Relaxed structures from a DFT study of one Na atom on free-standing pristine monolayer 1T-ZrS2

They can include metastable forms and reference structures, such as a clean host or a free molecule. Learned potentials proposed many of the starting structures, and made any amorphous part.

A slab (NaS32Zr16, net moment 1 μB), relaxed in r2SCAN+rVV10:
49
Lattice="14.7135 0 0 -7.3568 12.7423 0 0 0 17" pbc="T T F"
S 0.947 2.661 6.185
S 8.261 2.667 6.242
S 11.929 2.668 6.207
S -0.919 5.839 6.217
S 2.774 5.833 6.24
S 6.441 5.822 6.246
S 10.1 5.834 6.246
S -2.763 9.028 6.214
S 0.923 9.03 6.224
S 4.609 8.999 6.189
S 8.274 9 6.207
S -4.579 12.232 6.194
S -0.919 12.232 6.242
S 2.737 12.236 6.196
S 6.443 12.215 6.16
S 4.62 2.667 6.253
Zr 4.571 11.139 7.549
Zr -0.919 1.622 7.556
Zr -6.419 11.135 7.557
Zr 2.782 1.61 7.654
Zr 6.434 1.593 7.716
Zr 10.08 1.612 7.66
Zr -2.762 4.787 7.664
Zr 0.919 4.79 7.665
Zr 4.592 4.777 7.707
Zr 8.276 4.781 7.719
Zr 6.431 7.928 7.66
Zr -4.593 7.961 7.669
Zr -0.925 7.965 7.653
Zr 2.75 7.961 7.663
Zr 0.906 11.145 7.664
Zr -2.754 11.151 7.665
S 0.9 0.522 9.075
S 4.576 0.522 9.137
S 8.289 0.52 9.124
S 11.972 0.516 9.085
S -0.924 3.684 9.08
S 2.742 3.707 9.128
S 10.13 3.706 9.133
S -2.76 6.902 9.108
S 0.916 6.902 9.117
S 4.594 6.919 9.122
S 8.269 6.921 9.139
S -4.631 10.105 9.082
S -0.921 10.086 9.113
S 2.782 10.104 9.077
S 6.432 10.112 9.08
S 6.429 3.717 9.152
Na 6.438 12.214 10.84

A slab (NaS32Zr16, net moment 1 μB), relaxed in r2SCAN+rVV10:
49
Lattice="14.7135 0 0 -7.3568 12.7423 0 0 0 17" pbc="T T F"
S 0.959 2.679 6.115
S 11.907 2.684 6.138
S 6.436 12.155 6.142
S 4.616 2.679 6.222
S 8.256 2.677 6.212
S -0.927 5.836 6.204
S 2.786 5.845 6.225
S 10.084 5.844 6.23
S -2.773 9.018 6.205
S 0.926 9.02 6.215
S 4.606 9 6.213
S 8.264 9 6.229
S -4.607 12.207 6.203
S -0.923 12.221 6.216
S 2.757 12.21 6.206
S 6.435 5.839 6.265
Zr -0.92 1.595 7.394
Zr 2.783 1.599 7.608
Zr 10.083 1.6 7.62
Zr 0.937 4.805 7.614
Zr 11.932 4.8 7.625
Zr -0.923 7.972 7.644
Zr 0.913 11.148 7.64
Zr 4.588 11.124 7.627
Zr 8.28 11.12 7.627
Zr -2.756 11.15 7.641
Zr 6.437 1.594 7.676
Zr 4.602 4.782 7.703
Zr 8.267 4.785 7.708
Zr -4.601 7.966 7.68
Zr 2.759 7.969 7.675
Zr 6.432 7.953 7.706
S 0.875 0.564 9.034
S 12.003 0.562 9.045
S -0.917 3.664 9.033
S 4.575 0.535 9.102
S 8.295 0.532 9.096
S 2.728 3.701 9.09
S 6.433 3.708 9.14
S 10.145 3.701 9.098
S -2.748 6.887 9.099
S 0.911 6.883 9.104
S 4.587 6.907 9.143
S -4.607 10.108 9.097
S -0.919 10.091 9.089
S 2.764 10.106 9.096
S 6.437 10.124 9.1
S 8.284 6.909 9.157
Na -0.918 1.597 10.885

A slab (NaS32Zr16, net moment 1 μB), relaxed in r2SCAN+rVV10:
49
Lattice="14.7135 0 0 -7.3568 12.7423 0 0 0 17" pbc="T T F"
S 0.834 2.664 6.145
S 4.599 2.657 6.116
S -4.635 12.135 6.147
S 8.257 2.659 6.226
S 11.898 2.655 6.213
S -0.987 5.823 6.236
S 2.713 5.814 6.207
S 6.431 5.824 6.226
S -2.808 8.98 6.237
S 0.867 8.998 6.21
S 4.567 9 6.219
S 8.247 8.979 6.214
S -0.967 12.187 6.207
S 2.72 12.2 6.218
S 6.395 12.189 6.21
S 10.075 5.818 6.268
Zr 2.722 1.575 7.399
Zr 6.428 1.578 7.613
Zr 13.726 1.581 7.626
Zr 0.862 4.779 7.633
Zr 4.58 4.781 7.612
Zr 2.721 7.95 7.647
Zr -2.79 11.104 7.635
Zr 0.887 11.127 7.646
Zr 4.556 11.127 7.646
Zr 8.23 11.1 7.626
Zr 10.079 1.572 7.677
Zr 8.246 4.763 7.709
Zr 11.909 4.763 7.709
Zr -0.958 7.944 7.687
Zr 6.399 7.946 7.678
Zr 10.078 7.936 7.709
S 0.926 0.538 9.049
S 4.514 0.543 9.038
S 2.725 3.641 9.037
S 8.216 0.515 9.107
S 11.933 0.509 9.099
S -0.93 3.677 9.104
S 6.368 3.678 9.093
S 10.074 3.684 9.143
S 0.893 6.865 9.102
S 4.552 6.861 9.106
S 8.227 6.884 9.144
S -4.639 10.101 9.104
S -0.966 10.087 9.102
S 2.721 10.069 9.094
S 6.405 10.084 9.099
S -2.791 6.885 9.161
Na 2.706 1.569 10.884
